Relaxed structures: P63/mmc Zn(0001) on C2/m Sb2AsS2(20-1)

15 cells of Zn(0001) on 2 of Sb2AsS2(20-1), with [11-20] along [010]; the film is strained by +3.2% and −2.6% in the plane and −1.0% along its normal. The learned potential PET-MAD placed the film on the substrate, for up to three pairs of terminations. DFT then relaxed up to 6 Å on each side of the interface, with the rest of the substrate held and the rest of the film rigid, and the same atoms of each slab alone.

The interface (As20S40Sb40Zn75), relaxed in r2SCAN+rVV10:
175
Lattice="-7.8869 0 0 -1.9717 -11.4368 0 0 0 50.4" pbc="T T F"
Sb -7.893 -8.2 6.865
Sb -3.95 -8.2 6.865
S -5.915 -11.092 7.044
S -1.972 -11.092 7.044
As -5.921 -6.39 7.063
As -1.978 -6.39 7.063
Sb -5.914 -1.645 7.061
Sb -1.971 -1.645 7.061
S -7.887 -3.494 7.303
S -3.943 -3.494 7.303
S -7.886 -8.929 9.217
S -3.943 -8.929 9.217
Sb -5.916 -10.781 9.456
Sb -1.972 -10.781 9.456
As -5.921 -6.025 9.458
As -1.978 -6.025 9.458
S -5.912 -1.34 9.481
S -1.968 -1.34 9.481
Sb -7.892 -4.206 9.684
Sb -3.949 -4.206 9.684
Sb -5.915 -8.101 12.238
Sb -1.972 -8.101 12.238
S -7.887 -10.997 12.477
S -3.944 -10.997 12.477
As -7.887 -6.279 12.488
As -3.944 -6.279 12.488
Sb -7.887 -1.567 12.495
Sb -3.944 -1.567 12.495
S -5.915 -3.412 12.755
S -1.972 -3.412 12.755
S -5.915 -8.813 14.637
S -1.972 -8.813 14.637
Sb -7.887 -10.658 14.897
Sb -3.944 -10.658 14.897
As -7.887 -5.946 14.904
As -3.944 -5.946 14.904
S -7.887 -1.228 14.915
S -3.944 -1.228 14.915
Sb -5.915 -4.123 15.154
Sb -1.972 -4.123 15.154
Sb -7.887 -7.989 17.672
Sb -3.944 -7.989 17.672
S -5.915 -10.884 17.912
S -1.972 -10.884 17.912
As -5.915 -6.167 17.923
As -1.972 -6.167 17.923
Sb -5.915 -1.454 17.929
Sb -1.972 -1.454 17.929
S -7.887 -3.299 18.189
S -3.944 -3.299 18.189
S -7.887 -8.7 20.072
S -3.944 -8.7 20.072
Sb -5.915 -10.545 20.331
Sb -1.972 -10.545 20.331
As -5.915 -5.833 20.338
As -1.972 -5.833 20.338
S -5.915 -1.115 20.349
S -1.972 -1.115 20.349
Sb -7.887 -4.011 20.589
Sb -3.944 -4.011 20.589
Sb -5.915 -7.876 23.106
Sb -1.972 -7.876 23.106
S -7.887 -10.772 23.346
S -3.944 -10.772 23.346
As -7.887 -6.054 23.357
As -3.944 -6.054 23.357
Sb -7.887 -1.342 23.364
Sb -3.943 -1.342 23.364
S -5.915 -3.187 23.624
S -1.972 -3.187 23.624
S -5.915 -8.588 25.506
S -1.972 -8.588 25.506
Sb -7.887 -10.433 25.766
Sb -3.944 -10.433 25.766
As -7.887 -5.721 25.773
As -3.944 -5.721 25.773
S -7.887 -1.003 25.784
S -3.944 -1.003 25.784
Sb -5.915 -3.898 26.023
Sb -1.972 -3.898 26.023
Sb -3.946 -7.798 28.623
Sb -7.899 -7.748 28.594
Sb -5.903 -1.231 28.74
S -5.913 -10.643 28.789
S -1.978 -10.645 28.776
As -5.91 -5.967 28.808
As -1.992 -5.956 28.823
Sb -1.961 -1.143 28.75
S -7.882 -3.044 28.925
S -3.95 -3.041 28.978
S -7.881 -8.492 31.043
S -3.951 -8.473 31.052
Sb -1.96 -10.415 31.237
Sb -5.905 -10.343 31.241
As -5.92 -5.569 31.23
S -5.938 -0.934 31.207
S -1.95 -0.923 31.224
As -1.979 -5.57 31.255
Sb -7.889 -3.735 31.33
Sb -3.952 -3.71 31.408
Zn -7.924 -8.14 33.791
Zn -6.495 -5.879 34.035
Zn -1.237 -5.882 34.121
Zn -6.209 -1.265 34.127
Zn -9.375 -10.41 34.245
Zn -2.671 -8.129 34.234
Zn -7.661 -3.545 34.245
Zn -6.752 -10.402 34.284
Zn -5.307 -8.133 34.269
Zn -3.87 -5.852 34.329
Zn -5.045 -3.554 34.31
Zn -2.405 -3.56 34.345
Zn -3.589 -1.258 34.324
Zn -0.974 -1.26 34.26
Zn -4.118 -10.407 34.365
Zn -7.837 -6.623 36.538
Zn -8.1 -11.18 36.576
Zn -5.476 -11.172 36.623
Zn -2.828 -11.182 36.609
Zn -9.261 -8.883 36.578
Zn -6.665 -8.88 36.59
Zn -4.014 -8.879 36.617
Zn -5.231 -6.608 36.584
Zn -2.562 -6.615 36.585
Zn -6.405 -4.338 36.592
Zn -3.768 -4.328 36.62
Zn -1.123 -4.344 36.582
Zn -7.564 -2.037 36.578
Zn -4.955 -2.031 36.6
Zn -2.305 -2.034 36.624
Zn -9.371 -10.406 38.882
Zn -6.742 -10.406 38.882
Zn -4.113 -10.406 38.882
Zn -7.925 -8.119 38.882
Zn -5.296 -8.119 38.882
Zn -2.667 -8.119 38.882
Zn -6.479 -5.831 38.882
Zn -3.85 -5.831 38.882
Zn -1.221 -5.831 38.882
Zn -7.662 -3.544 38.882
Zn -5.033 -3.544 38.882
Zn -2.404 -3.544 38.882
Zn -6.216 -1.256 38.882
Zn -3.587 -1.256 38.882
Zn -0.958 -1.256 38.882
Zn -8.118 -11.179 41.164
Zn -5.489 -11.179 41.164
Zn -2.86 -11.179 41.164
Zn -9.301 -8.892 41.164
Zn -6.672 -8.892 41.164
Zn -4.043 -8.892 41.164
Zn -7.855 -6.605 41.164
Zn -5.226 -6.605 41.164
Zn -2.597 -6.605 41.164
Zn -6.409 -4.317 41.164
Zn -3.78 -4.317 41.164
Zn -1.151 -4.317 41.164
Zn -7.592 -2.03 41.164
Zn -4.963 -2.03 41.164
Zn -2.334 -2.03 41.164
Zn -9.4 -10.402 43.529
Zn -6.771 -10.402 43.529
Zn -4.142 -10.402 43.529
Zn -7.954 -8.115 43.529
Zn -5.325 -8.115 43.529
Zn -2.696 -8.115 43.529
Zn -6.508 -5.827 43.529
Zn -3.879 -5.827 43.529
Zn -1.25 -5.827 43.529
Zn -7.691 -3.54 43.529
Zn -5.062 -3.54 43.529
Zn -2.433 -3.54 43.529
Zn -6.245 -1.253 43.529
Zn -3.616 -1.253 43.529
Zn -0.987 -1.253 43.529

The strained slab of P63/mmc Zn(0001) alone (Zn75), relaxed in r2SCAN+rVV10:
75
Lattice="-7.8869 0 0 -1.9717 -11.4368 0 0 0 22.4" pbc="T T F"
Zn -9.378 -10.434 6.559
Zn -6.749 -10.434 6.559
Zn -4.12 -10.434 6.559
Zn -7.932 -8.146 6.559
Zn -5.303 -8.146 6.559
Zn -2.674 -8.146 6.559
Zn -6.486 -5.859 6.559
Zn -3.858 -5.859 6.559
Zn -1.229 -5.859 6.559
Zn -7.67 -3.572 6.559
Zn -5.041 -3.572 6.559
Zn -2.412 -3.572 6.559
Zn -6.223 -1.284 6.559
Zn -3.595 -1.284 6.559
Zn -0.966 -1.284 6.559
Zn -8.096 -11.211 8.924
Zn -5.467 -11.211 8.924
Zn -2.838 -11.211 8.924
Zn -9.279 -8.924 8.924
Zn -6.65 -8.924 8.924
Zn -4.021 -8.924 8.924
Zn -7.833 -6.636 8.924
Zn -5.204 -6.636 8.924
Zn -2.575 -6.636 8.924
Zn -6.387 -4.349 8.924
Zn -3.758 -4.349 8.924
Zn -1.129 -4.349 8.924
Zn -7.57 -2.062 8.924
Zn -4.941 -2.062 8.924
Zn -2.312 -2.062 8.924
Zn -9.349 -10.438 11.194
Zn -6.72 -10.438 11.194
Zn -4.091 -10.438 11.194
Zn -7.903 -8.151 11.194
Zn -5.274 -8.151 11.194
Zn -2.645 -8.151 11.194
Zn -6.457 -5.864 11.194
Zn -3.828 -5.864 11.194
Zn -1.199 -5.864 11.194
Zn -7.64 -3.576 11.194
Zn -5.011 -3.576 11.194
Zn -2.382 -3.576 11.194
Zn -6.194 -1.289 11.194
Zn -3.565 -1.289 11.194
Zn -0.936 -1.289 11.194
Zn -8.096 -11.212 13.476
Zn -5.467 -11.212 13.476
Zn -2.838 -11.212 13.476
Zn -9.279 -8.924 13.476
Zn -6.65 -8.924 13.476
Zn -4.021 -8.924 13.476
Zn -7.833 -6.637 13.476
Zn -5.204 -6.637 13.476
Zn -2.575 -6.637 13.476
Zn -6.387 -4.35 13.476
Zn -3.758 -4.35 13.476
Zn -1.129 -4.35 13.476
Zn -7.57 -2.062 13.476
Zn -4.941 -2.062 13.476
Zn -2.312 -2.062 13.476
Zn -9.378 -10.435 15.841
Zn -6.749 -10.435 15.841
Zn -4.12 -10.435 15.841
Zn -7.932 -8.147 15.841
Zn -5.303 -8.147 15.841
Zn -2.674 -8.147 15.841
Zn -6.486 -5.86 15.841
Zn -3.857 -5.86 15.841
Zn -1.228 -5.86 15.841
Zn -7.669 -3.572 15.841
Zn -5.04 -3.572 15.841
Zn -2.411 -3.572 15.841
Zn -6.223 -1.285 15.841
Zn -3.594 -1.285 15.841
Zn -0.965 -1.285 15.841
